Relaxed structures from a DFT study of the aqueous equilibrium [TiCl4(H2O)2] + Cl⁻ ⇌ [TiCl5(H2O)]⁻ + H2O

They can include metastable forms and fragments. Learned potentials proposed many of the starting structures.

A dissolved species (5 Cl, 2 H, 1 O and 1 Ti atoms, charge -1, singlet), relaxed in B3LYP-D4 in a continuum of water:
9
pbc="F F F"
Ti -0.529 0.345 0.282
Cl -1.776 -1.333 -0.767
Cl -2.215 1.286 1.473
Cl -0.854 1.725 -1.582
Cl 0.026 -1.172 1.993
Cl 1.193 1.755 1.003
O 1.124 -0.586 -0.862
H 1.02 -1.531 -1.065
H 2.01 -0.49 -0.474

A dissolved species (5 Cl and 1 Ti atoms, charge -1, singlet), relaxed in B3LYP-D4 in a continuum of water:
6
pbc="F F F"
Ti 0 0 0
Cl -0.414 0.86 2.047
Cl -0.988 0.902 -1.816
Cl 1.802 1.465 -0.248
Cl -1.799 -1.468 0.256
Cl 1.398 -1.757 -0.239

A dissolved species (5 Cl and 1 Ti atoms, charge -1, singlet), relaxed in B3LYP-D4 in a continuum of water:
6
pbc="F F F"
Ti 0.017 -0.009 -0.014
Cl 1.789 1.414 0.424
Cl 1.084 -1.564 1.322
Cl -1.042 -1.791 -1.043
Cl -0.28 1.155 -1.989
Cl -1.568 0.793 1.3

A dissolved species with 12 outer waters (5 Cl, 26 H, 13 O and 1 Ti atoms, charge -1, singlet), relaxed in B3LYP-D4 in a continuum of water:
45
pbc="F F F"
Ti -0.049 2.128 -1.656
Cl -2.22 2.634 -2.489
Cl 0.856 4.033 -2.539
Cl 1.969 1.358 -0.773
Cl -0.597 3.149 0.401
Cl 0.333 0.813 -3.563
O -0.943 0.442 -0.784
H -0.966 -0.44 -1.26
H -1.826 0.519 -0.314
O -2.313 -1.813 1.922
H -2.743 -1.075 1.43
H -2.546 -2.614 1.428
O 1.994 2.83 2.521
H 1.824 1.935 2.912
H 1.34 2.909 1.803
O -3.256 0.352 0.472
H -3.588 1.14 0.929
H -3.948 0.105 -0.203
O -3.003 -0.486 -3.387
H -2.682 0.427 -3.26
H -2.297 -1.045 -2.999
O 1.705 0.283 3.495
H 2.587 -0.043 3.199
H 1.089 -0.109 2.832
O -4.953 -0.388 -1.471
H -4.295 -0.494 -2.205
H -5.322 -1.273 -1.327
O 1.692 -1.968 -2.132
H 2.017 -2.02 -1.2
H 1.781 -1.03 -2.374
O 4.101 -0.548 2.293
H 4.28 0.346 1.921
H 3.629 -1.046 1.591
O 0.22 -0.864 1.473
H -0.639 -1.311 1.677
H -0.002 -0.265 0.732
O -1.012 -1.929 -1.963
H -0.032 -2.072 -2.052
H -1.322 -2.585 -1.32
O 2.455 -2.082 0.529
H 2.515 -3.003 0.825
H 1.608 -1.736 0.913
O 4.479 2.126 1.549
H 4.492 2.258 0.59
H 3.588 2.451 1.836

A dissolved species with 12 outer waters (5 Cl, 26 H, 13 O and 1 Ti atoms, charge -1, singlet), relaxed in B3LYP-D4 in a continuum of water:
45
pbc="F F F"
Ti 1.191 2.643 0.078
Cl 0.923 3.462 -2.126
Cl 2.768 4.221 0.613
Cl 1.342 1.647 2.237
Cl -0.607 3.978 0.795
Cl 2.774 1.106 -0.743
O -0.23 1.228 -0.341
H 0.006 0.339 -0.728
H -1.048 1.086 0.238
O 0.006 0.543 -3.483
H 0.258 1.41 -3.114
H 0.357 -0.097 -2.836
O 2.772 -2.737 -1.637
H 3.045 -2.731 -0.695
H 1.929 -2.241 -1.636
O 0.882 -1.552 1.466
H 1.769 -1.989 1.455
H 1.052 -0.628 1.73
O -2.686 -0.06 -2.803
H -2.549 -0.891 -2.296
H -1.779 0.225 -3.055
O -2.18 -2.35 -1.278
H -2.185 -2.307 -0.284
H -2.349 -3.273 -1.517
O 0.349 -1.244 -1.191
H 0.569 -1.429 -0.242
H -0.508 -1.708 -1.338
O 3.394 -2.587 1.137
H 3.925 -1.781 1.358
H 3.767 -3.309 1.665
O 4.614 -0.179 1.596
H 4.045 0.351 1.005
H 4.413 0.147 2.487
O -1.944 -1.934 1.387
H -2.168 -0.974 1.334
H -0.969 -1.937 1.486
O -4.03 1.457 -0.986
H -3.529 0.972 -1.694
H -3.926 2.397 -1.2
O -2.379 0.755 1.044
H -2.436 1.335 1.84
H -3.072 1.054 0.4
O -2.239 2.475 3.194
H -1.577 3.033 2.744
H -1.758 2.074 3.935
